Relaxed surfaces of Ba3C (P63/mcm)

Miller indices refer to the conventional cell with roughly a = 7.7 Å, c = 7.2 Å. A slab's termination, or an adsorbate's site, needn't be the most stable one. Unless it was free, the lattice is the bulk crystal's, which may come from another functional.

A (10-10) slab (24 Ba and 8 C atoms), relaxed in r2SCAN+D3(BJ):
32
Lattice="7.6946 0 0 0 14.5902 0 0 0 26.1033" pbc="T T F"
Ba 1.084 1.824 7.908
Ba 6.62 5.471 7.886
Ba 1.084 9.119 7.908
Ba 6.62 12.766 7.886
C 7.686 3.653 9.646
C 7.686 7.289 9.646
C 7.686 10.948 9.646
C 7.686 14.584 9.646
Ba 5.595 1.824 9.745
Ba 2.099 5.471 9.73
Ba 5.595 9.119 9.745
Ba 2.099 12.766 9.73
Ba 1.072 1.824 11.497
Ba 6.631 5.471 11.499
Ba 1.072 9.119 11.497
Ba 6.631 12.766 11.499
Ba 4.919 1.824 14.606
Ba 2.784 5.471 14.604
Ba 4.919 9.119 14.606
Ba 2.784 12.766 14.604
Ba 1.747 1.824 16.359
Ba 5.946 5.471 16.374
Ba 1.747 9.119 16.359
Ba 5.946 12.766 16.374
C 3.839 3.653 16.457
C 3.839 7.289 16.457
C 3.839 10.948 16.457
C 3.839 14.584 16.457
Ba 4.932 1.824 18.195
Ba 2.772 5.471 18.217
Ba 4.932 9.119 18.195
Ba 2.772 12.766 18.217

A (11-20) slab (36 Ba and 12 C atoms), relaxed in r2SCAN+D3(BJ):
48
Lattice="13.3274 0 0 0 14.5902 0 0 0 27.6917" pbc="T T F"
Ba 0 1.824 7.914
Ba 0 9.119 7.914
Ba 1.835 5.471 8.961
Ba 11.492 5.471 8.961
Ba 1.835 12.766 8.961
Ba 11.492 12.766 8.961
C 0 3.649 9.933
C 0 7.294 9.933
C 0 10.944 9.933
C 0 14.589 9.933
Ba 1.805 1.824 11.061
Ba 11.523 1.824 11.061
Ba 1.805 9.119 11.061
Ba 11.523 9.119 11.061
Ba 6.664 1.824 11.71
Ba 6.664 9.119 11.71
Ba 0 5.471 12.074
Ba 0 12.766 12.074
Ba 4.835 5.471 12.836
Ba 8.493 5.471 12.836
Ba 4.835 12.766 12.836
Ba 8.493 12.766 12.836
C 6.664 3.653 13.844
C 6.664 7.29 13.844
C 6.664 10.948 13.844
C 6.664 14.585 13.844
Ba 4.82 1.824 14.82
Ba 8.507 1.824 14.82
Ba 4.82 9.119 14.82
Ba 8.507 9.119 14.82
Ba 0 1.824 15.619
Ba 0 9.119 15.619
Ba 6.664 5.471 15.958
Ba 6.664 12.766 15.958
Ba 1.792 5.471 16.617
Ba 11.535 5.471 16.617
Ba 1.792 12.766 16.617
Ba 11.535 12.766 16.617
C 0 0 17.76
C 0 3.648 17.76
C 0 7.295 17.76
C 0 10.943 17.76
Ba 1.824 1.824 18.762
Ba 11.503 1.824 18.762
Ba 1.824 9.119 18.762
Ba 11.503 9.119 18.762
Ba 0 5.471 19.771
Ba 0 12.766 19.771

A (21-30) slab (60 Ba and 20 C atoms), relaxed in r2SCAN+D3(BJ):
80
Lattice="14.5902 0 0 0 20.358 0 0 0 29.9961" pbc="T T F"
Ba 1.824 0.105 7.896
Ba 9.119 0.105 7.896
Ba 5.471 1.825 8.79
Ba 12.766 1.825 8.79
Ba 5.471 18.536 9.072
Ba 12.766 18.536 9.072
C 3.652 0.076 9.908
C 7.291 0.076 9.908
C 10.947 0.076 9.908
C 14.586 0.076 9.908
Ba 1.824 6.685 10.374
Ba 9.119 6.685 10.374
Ba 1.824 1.908 11.018
Ba 9.119 1.908 11.018
Ba 5.471 8.779 10.986
Ba 12.766 8.779 10.986
Ba 1.824 18.681 11.091
Ba 9.119 18.681 11.091
Ba 5.471 5.239 11.898
Ba 12.766 5.239 11.898
Ba 5.471 0.205 12.055
Ba 12.766 0.205 12.055
C 3.653 7.271 12.373
C 7.29 7.271 12.373
C 10.948 7.271 12.373
C 14.585 7.271 12.373
Ba 1.824 14.093 12.892
Ba 9.119 14.093 12.892
Ba 1.824 9.224 13.061
Ba 9.119 9.224 13.061
Ba 5.471 16.123 13.6
Ba 12.766 16.123 13.6
Ba 1.824 5.701 13.834
Ba 9.119 5.701 13.834
Ba 5.471 12.519 14.352
Ba 12.766 12.519 14.352
Ba 5.471 7.791 14.451
Ba 12.766 7.791 14.451
C 3.652 14.526 14.957
C 7.291 14.526 14.957
C 10.947 14.526 14.957
C 14.586 14.526 14.957
Ba 1.824 16.56 15.531
Ba 9.119 16.56 15.531
Ba 1.824 0.879 15.579
Ba 9.119 0.879 15.579
Ba 5.471 2.947 16.116
Ba 12.766 2.947 16.116
Ba 1.824 12.921 16.316
Ba 9.119 12.921 16.316
Ba 5.471 14.96 16.992
Ba 12.766 14.96 16.992
Ba 5.471 19.824 17.072
Ba 12.766 19.824 17.072
C 0.002 1.469 17.654
C 3.646 1.469 17.654
C 7.297 1.469 17.654
C 10.941 1.469 17.654
Ba 1.824 3.523 18.047
Ba 9.119 3.523 18.047
Ba 1.824 8.482 17.958
Ba 9.119 8.482 17.958
Ba 5.471 10.393 18.851
Ba 12.766 10.393 18.851
Ba 5.471 6.814 19.035
Ba 12.766 6.814 19.035
Ba 1.824 20.354 19.075
Ba 9.119 20.354 19.075
Ba 5.471 2.094 19.626
Ba 12.766 2.094 19.626
C 3.652 8.66 20.085
C 7.291 8.66 20.085
C 10.947 8.66 20.085
C 14.586 8.66 20.085
Ba 1.824 10.558 20.903
Ba 9.119 10.558 20.903
Ba 1.824 6.945 21.281
Ba 9.119 6.945 21.281
Ba 5.471 8.694 22.103
Ba 12.766 8.694 22.103
